Relaxed crystal structures

AgPtRhO4 (P2/m), relaxed in r2SCAN:
{"group": "P2/m", "cell": {"a": 5.356, "b": 3.094, "c": 6.518, "beta": 109.1}, "sites": [["Rh", "1a", 0, 0, 0], ["Pt", "1e", 0.5, 0.5, 0], ["Ag", "1f", 0, 0.5, 0.5], ["O", "2n", 0.8942, 0.5, 0.1604], ["O", "2m", 0.3992, 0, 0.1589]]}

AgPtRhO4 (P2/m), relaxed in r2SCAN:
{"group": "P2/m", "cell": {"a": 5.329, "b": 3.096, "c": 6.723, "beta": 122.25}, "sites": [["Rh", "1a", 0, 0, 0], ["Pt", "1e", 0.5, 0.5, 0], ["Ag", "1c", 0, 0, 0.5], ["O", "2n", 0.9487, 0.5, 0.1783], ["O", "2m", 0.4587, 0, 0.1758]]}

AgNiCoO4 (P2/m), relaxed in r2SCAN:
{"group": "P2/m", "cell": {"a": 4.82, "b": 2.813, "c": 6.538, "beta": 111.98}, "sites": [["Co", "1a", 0, 0, 0], ["Ni", "1e", 0.5, 0.5, 0], ["Ag", "1f", 0, 0.5, 0.5], ["O", "2n", 0.911, 0.5, 0.1587], ["O", "2m", 0.4169, 0, 0.1581]]}

AgNiCoO4 (P21/m), relaxed in r2SCAN:
{"group": "P2_1/m", "cell": {"a": 4.831, "b": 5.585, "c": 5.929, "beta": 105.74}, "sites": [["Co", "2e", -0.0036, 0.25, -0.0055], ["Ni", "2b", 0.5, 0, 0], ["Ag", "2e", 0.1982, 0.25, 0.4961], ["O", "4f", 0.8874, 0, 0.1726], ["O", "2e", 0.3867, 0.25, 0.1682], ["O", "2e", 0.6025, 0.25, 0.8293]]}

AgNiCoO4 (P-1), relaxed in r2SCAN:
{"group": "P-1", "cell": {"a": 4.829, "b": 5.59, "c": 5.988, "alpha": 80.13, "beta": 103.35, "gamma": 90.05}, "sites": [["Co", "2i", 0.9977, 0.2496, 0.9973], ["Ni", "1d", 0.5, 0, 0], ["Ni", "1e", 0.5, 0.5, 0], ["Ag", "2i", 0.2206, 0.2778, 0.4972], ["O", "2i", 0.8779, 0.9672, 0.1695], ["O", "2i", 0.8811, 0.4698, 0.1712], ["O", "2i", 0.3802, 0.2214, 0.169], ["O", "2i", 0.6116, 0.2817, 0.83]]}

AgCuNiO4 (P2/m), relaxed in r2SCAN:
{"group": "P2/m", "cell": {"a": 5.398, "b": 2.786, "c": 5.892, "beta": 103.2}, "sites": [["Cu", "1a", 0, 0, 0], ["Ni", "1e", 0.5, 0.5, 0], ["Ag", "1g", 0.5, 0, 0.5], ["O", "2n", 0.2157, 0.5, 0.1307], ["O", "2m", 0.6413, 0, 0.1978]]}

AgPtAuO4 (P2/m), relaxed in r2SCAN:
{"group": "P2/m", "cell": {"a": 6.096, "b": 3.086, "c": 6.168, "beta": 103.81}, "sites": [["Au", "1a", 0, 0, 0], ["Pt", "1e", 0.5, 0.5, 0], ["Ag", "1g", 0.5, 0, 0.5], ["O", "2n", 0.215, 0.5, 0.1068], ["O", "2m", 0.6151, 0, 0.2068]]}

AgPdAuO4 (P2/m), relaxed in r2SCAN:
{"group": "P2/m", "cell": {"a": 6.076, "b": 3.045, "c": 6.135, "beta": 103.82}, "sites": [["Au", "1a", 0, 0, 0], ["Pd", "1e", 0.5, 0.5, 0], ["Ag", "1g", 0.5, 0, 0.5], ["O", "2n", 0.215, 0.5, 0.1118], ["O", "2m", 0.6161, 0, 0.2084]]}

AgNiAuO4 (P2/m), relaxed in r2SCAN:
{"group": "P2/m", "cell": {"a": 5.913, "b": 2.916, "c": 6.028, "beta": 101.16}, "sites": [["Au", "1a", 0, 0, 0], ["Ni", "1e", 0.5, 0.5, 0], ["Ag", "1g", 0.5, 0, 0.5], ["O", "2n", 0.2253, 0.5, 0.1121], ["O", "2m", 0.6033, 0, 0.1921]]}

AgPdAuO4 (Pmc21), relaxed in r2SCAN:
{"group": "Pmc2_1", "cell": {"a": 3.051, "b": 6.111, "c": 11.35}, "sites": [["Pd", "2b", 0.5, 0.208, 0], ["Au", "2a", 0, 0.7048, 0.0021], ["Ag", "2a", 0, 0.0675, 0.2563], ["O", "2a", 0, 0.2721, 0.1099], ["O", "2a", 0, 0.1603, 0.8893], ["O", "2b", 0.5, 0.8961, 0.0571], ["O", "2b", 0.5, 0.5187, 0.9458]]}

AgNiCoO4 (Pmn21), relaxed in HSEsol:
{"group": "Pmn2_1", "cell": {"a": 2.778, "b": 4.776, "c": 12.029}, "sites": [["Co", "2a", 0, 0.3321, 0], ["Ni", "2a", 0, 0.1761, 0.5017], ["Ag", "2a", 0, 0.9018, 0.7512], ["O", "2a", 0, 0.8419, 0.5797], ["O", "2a", 0, 0.4978, 0.4223], ["O", "2a", 0, 0.6664, 0.0792], ["O", "2a", 0, -0.0137, 0.9223]]}

AgNiCoO4 (P2/m), relaxed in HSEsol:
{"group": "P2/m", "cell": {"a": 4.772, "b": 2.777, "c": 12.372, "beta": 105.94}, "sites": [["Ag", "1b", 0, 0.5, 0], ["Ag", "1c", 0, 0, 0.5], ["Co", "2m", 0.3628, 0, 0.2556], ["Ni", "2n", 0.8532, 0.5, 0.2519], ["O", "2n", 0.1335, 0.5, 0.1746], ["O", "2n", 0.5918, 0.5, 0.3341], ["O", "2m", 0.0701, 0, 0.333], ["O", "2m", 0.6376, 0, 0.1742]]}

AgNiCoO4 (P21/m), relaxed in HSEsol:
{"group": "P2_1/m", "cell": {"a": 4.775, "b": 5.533, "c": 12.381, "beta": 105.36}, "sites": [["Ag", "2a", 0, 0, 0], ["Ag", "2e", 0.8504, 0.25, 0.489], ["Co", "2e", 0.3698, 0.25, 0.2535], ["Co", "2e", 0.6274, 0.25, 0.7448], ["Ni", "4f", 0.8647, 0.0005, 0.2523], ["O", "4f", 0.1439, -0.0013, 0.1739], ["O", "4f", 0.5989, 0.0032, 0.3336], ["O", "2e", 0.0791, 0.25, 0.3323], ["O", "2e", 0.9181, 0.25, 0.6675], ["O", "2e", 0.6514, 0.25, 0.1738], ["O", "2e", 0.3497, 0.25, 0.8253]]}

AgNiCoO4 (Pna21), relaxed in HSEsol:
{"group": "Pna2_1", "cell": {"a": 4.784, "b": 5.517, "c": 12.126}, "sites": [["Co", "4a", 0.7353, 0.3749, 0], ["Ni", "4a", 0.741, 0.8754, -0.0002], ["Ag", "4a", 0.592, 0.0949, 0.2499], ["O", "4a", 0.576, 0.1189, 0.0786], ["O", "4a", 0.5659, 0.6285, 0.0777], ["O", "4a", 0.9018, 0.121, 0.9223], ["O", "4a", 0.907, 0.6269, 0.9213]]}

AgNiCoO4 (P21), relaxed in r2SCAN:
{"group": "P2_1", "cell": {"a": 5.578, "b": 11.89, "c": 4.845, "beta": 90.02}, "sites": [["Co", "2a", 0.5123, 0, 0.7293], ["Co", "2a", 0.2612, -0.0051, 0.2286], ["Ni", "2a", 1.0122, -0.0056, 0.7338], ["Ni", "2a", 0.7609, 0, 0.2345], ["Ag", "2a", 0.1024, 0.2428, 0.5856], ["Ag", "2a", 0.4232, 0.2548, 0.0809], ["O", "2a", 0.2542, 0.0772, 0.5646], ["O", "2a", 0.5097, 0.0801, 0.0684], ["O", "2a", 0.7672, 0.0796, 0.5651], ["O", "2a", 1.0135, 0.0769, 0.0603], ["O", "2a", 0.2651, 0.9147, 0.8962], ["O", "2a", 0.5166, 0.9179, 0.398], ["O", "2a", 0.7567, 0.9167, 0.9032], ["O", "2a", 1.0053, 0.9144, 0.3982]]}

AgNiCoO4 (P21), relaxed in HSEsol:
{"group": "P2_1", "cell": {"a": 5.507, "b": 11.88, "c": 4.777, "beta": 90.03}, "sites": [["Co", "2a", 0.5237, 0, 0.7405], ["Co", "2a", 0.2704, -0.0024, 0.2428], ["Ni", "2a", 0.0191, -0.0029, 0.7437], ["Ni", "2a", 0.771, -0.0017, 0.2426], ["Ag", "2a", 0.1518, 0.2504, 0.5636], ["Ag", "2a", 0.625, 0.2492, 0.0932], ["O", "2a", 0.2637, 0.0785, 0.5769], ["O", "2a", 0.5256, 0.079, 0.0814], ["O", "2a", 0.7781, 0.0785, 0.5729], ["O", "2a", 0.0178, 0.0772, 0.0707], ["O", "2a", 0.2713, 0.9184, 0.906], ["O", "2a", 0.5268, 0.9187, 0.4077], ["O", "2a", 0.7729, 0.9184, 0.9113], ["O", "2a", 0.0137, 0.9166, 0.4121]]}

AgNiCoO4 (Pbcm), relaxed in r2SCAN:
{"group": "Pbcm", "cell": {"a": 5.584, "b": 4.847, "c": 12.202}, "sites": [["Co", "4c", 0.8707, 0.25, 0], ["Ni", "4c", 0.3782, 0.25, 0], ["Ag", "4d", 0.149, 0.4132, 0.25], ["O", "8e", 0.1277, 0.4154, 0.0788], ["O", "8e", 0.623, 0.4171, 0.0786]]}

AgNiCoO4 (P2/c), relaxed in r2SCAN:
{"group": "P2/c", "cell": {"a": 6.292, "b": 5.585, "c": 4.847, "beta": 104.14}, "sites": [["Co", "2e", 0, 0.1293, 0.25], ["Ni", "2e", 0, 0.6218, 0.25], ["Ag", "2f", 0.5, 0.851, 0.25], ["O", "4g", 0.1576, 0.8723, 0.1346], ["O", "4g", 0.1572, 0.377, 0.1328]]}

AgNiCoO4 (Pnma), relaxed in r2SCAN:
{"group": "Pnma", "cell": {"a": 8.751, "b": 2.784, "c": 11.554}, "sites": [["Ag", "4c", 0.7559, 0.25, 0.6794], ["Co", "4c", 0.4144, 0.25, 0.0862], ["Ni", "4c", 0.4244, 0.25, 0.5945], ["O", "4c", 0.2082, 0.25, 0.1316], ["O", "4c", 0.1137, 0.25, 0.477], ["O", "4c", 0.54, 0.25, 0.8168], ["O", "4c", 0.4326, 0.25, 0.421]]}
